Relaxed surfaces of SiV4Mn2Co (R-3m)

Miller indices refer to the conventional cell with roughly a = 4.1 Å, c = 19.9 Å. A slab's termination, or an adsorbate's site, needn't be the most stable one. Unless it was free, the lattice is the bulk crystal's, which may come from another functional.

A (11-20) slab (5 Co, 10 Mn, 5 Si and 20 V atoms, net moment 7.3 μB), relaxed in r2SCAN:
40
Lattice="7.2747 0 0 -2.4121 6.8428 0 0 0 22.9379" pbc="T T F"
V 2.43 0.914 7.25
V 0.089 2.588 7.232
V 4.773 4.254 7.232
V 2.433 5.929 7.25
Si 0 0 7.29
Mn 4.917 1.702 7.395
Mn -0.055 5.14 7.395
Co 2.431 3.421 7.463
Mn 1.157 1.681 9.348
Si -1.206 3.421 9.341
Mn 3.706 5.162 9.348
Co 3.637 0 9.353
V 6.017 0.839 9.394
V 3.619 2.549 9.381
V 1.244 4.294 9.381
V -1.154 6.003 9.394
Si 0 0 11.469
V 2.47 0.874 11.469
Mn 4.925 1.711 11.469
V 0.052 2.592 11.469
Co 2.431 3.421 11.469
V 4.811 4.251 11.469
Mn -0.063 5.131 11.469
V 2.392 5.969 11.469
V 6.017 0.839 13.544
V -1.154 6.003 13.544
Co 3.637 0 13.585
Mn 1.157 1.681 13.59
V 3.619 2.549 13.557
Si -1.206 3.421 13.596
V 1.244 4.294 13.557
Mn 3.706 5.162 13.59
Mn 4.917 1.702 15.543
Co 2.431 3.421 15.475
Mn -0.055 5.14 15.543
Si 0 0 15.648
V 2.43 0.914 15.688
V 0.089 2.588 15.706
V 4.773 4.254 15.706
V 2.433 5.929 15.688

A (01-18) slab (5 Co, 10 Mn, 5 Si and 20 V atoms, net moment 6.4 μB), relaxed in r2SCAN:
40
Lattice="4.1889 0 0 0 11.8599 0 0 0 23.0843" pbc="T T F"
V 0 7.436 7.249
V 0 4.409 7.292
V 0 10.414 7.342
Mn 2.094 0.027 7.412
V 0 1.576 7.351
Si 2.094 8.914 7.364
Co 2.094 2.962 7.528
Mn 2.094 5.956 7.522
Mn 0 8.877 9.336
Co 0 0.025 9.415
V 2.094 1.466 9.422
V 2.094 4.461 9.42
Si 0 5.967 9.407
Mn 0 3.047 9.488
V 2.094 7.466 9.506
V 2.094 10.418 9.481
V 0 1.484 11.495
Si 2.094 3.006 11.542
Mn 2.094 5.941 11.517
Co 2.094 8.936 11.542
V 0 10.394 11.515
Mn 2.094 0.072 11.568
V 0 4.529 11.589
V 0 7.479 11.57
Mn 0 2.965 13.597
V 2.094 7.454 13.603
V 2.094 10.407 13.578
Si 0 0.045 13.677
V 2.094 1.552 13.664
V 2.094 4.546 13.662
Co 0 5.988 13.67
Mn 0 8.995 13.749
Mn 2.094 0.057 15.563
Co 2.094 3.051 15.557
V 0 4.437 15.733
Mn 2.094 5.986 15.673
V 0 7.459 15.743
Si 2.094 8.959 15.72
V 0 1.604 15.793
V 0 10.437 15.836

A (0001) slab (4 Co, 8 Mn, 4 Si and 16 V atoms, net moment 1.7 μB), relaxed in r2SCAN:
32
Lattice="4.1889 0 0 0 7.2555 0 0 0 28.2819" pbc="T T F"
Si 0 7.253 7.5
V 2.094 1.302 8.14
V 0 4.791 8.233
Mn 2.094 6.161 8.887
Mn 0 2.313 9.111
V 2.094 3.627 9.825
V 0 7.24 9.962
Co 2.094 1.216 10.693
Co 0 4.796 10.679
V 0 2.426 11.535
V 2.094 6.024 11.516
Mn 0 0.006 12.511
Mn 2.094 3.618 12.496
V 2.094 1.211 13.221
V 0 4.835 13.222
Si 0 2.418 14.148
Si 2.094 6.047 14.134
V 2.094 3.63 15.06
V 0 7.254 15.061
Mn 2.094 1.203 15.771
Mn 0 4.847 15.786
V 2.094 6.039 16.747
V 0 2.441 16.766
Co 2.094 3.669 17.603
Co 0 7.248 17.589
V 2.094 1.225 18.319
V 0 4.838 18.456
Mn 2.094 6.152 19.171
Mn 0 2.304 19.395
V 2.094 3.674 20.049
V 0 7.162 20.141
Si 2.094 1.212 20.782

A (01-15) slab (8 Co, 16 Mn, 8 Si and 32 V atoms, net moment 8.2 μB), relaxed in r2SCAN:
64
Lattice="4.1889 0 0 0 18.2898 0 0 0 25.4468" pbc="T T F"
V 2.094 6.298 7.642
Co 0 7.434 7.579
V 0 15.65 7.682
Mn 2.094 14.02 8.046
Mn 0 4.768 8.084
V 2.094 3.378 8.341
V 0 12.598 8.297
Si 2.094 11.151 8.649
Si 0 1.926 8.684
V 0 9.623 8.82
V 2.094 0.398 8.869
Mn 2.094 8.252 9.337
Mn 0 17.396 9.523
V 2.094 15.896 9.629
V 0 6.7 9.692
Co 2.094 5.299 10.024
Co 0 14.506 9.979
V 0 3.877 10.416
V 2.094 13.078 10.378
Mn 2.094 2.351 10.604
Mn 0 11.543 10.569
V 2.094 10.178 11.025
V 0 1.026 11.096
Si 0 8.714 11.321
Si 2.094 17.851 11.325
V 2.094 7.211 11.67
V 0 16.362 11.701
Mn 2.094 15.019 12.04
Mn 0 5.848 12.135
V 0 13.499 12.345
V 2.094 4.326 12.397
Co 2.094 12.08 12.693
Co 0 2.913 12.754
V 0 10.667 13.049
V 2.094 1.494 13.102
Mn 2.094 9.145 13.312
Mn 0 18.264 13.407
V 2.094 16.921 13.746
V 0 7.782 13.777
Si 2.094 6.279 14.126
Si 0 15.432 14.122
V 0 4.815 14.422
V 2.094 13.967 14.351
Mn 0 12.642 14.843
Mn 2.094 3.45 14.878
V 2.094 11.117 15.031
V 0 1.915 15.069
Co 0 9.694 15.423
Co 2.094 0.487 15.468
V 2.094 8.293 15.755
V 0 17.387 15.818
Mn 2.094 15.888 15.924
Mn 0 6.741 16.11
V 2.094 5.371 16.627
V 0 14.595 16.578
Si 0 3.842 16.798
Si 2.094 13.067 16.763
V 2.094 2.396 17.15
V 0 11.615 17.105
Mn 0 0.973 17.4
Mn 2.094 10.225 17.362
V 0 8.696 17.804
V 2.094 17.633 17.765
Co 2.094 7.559 17.867
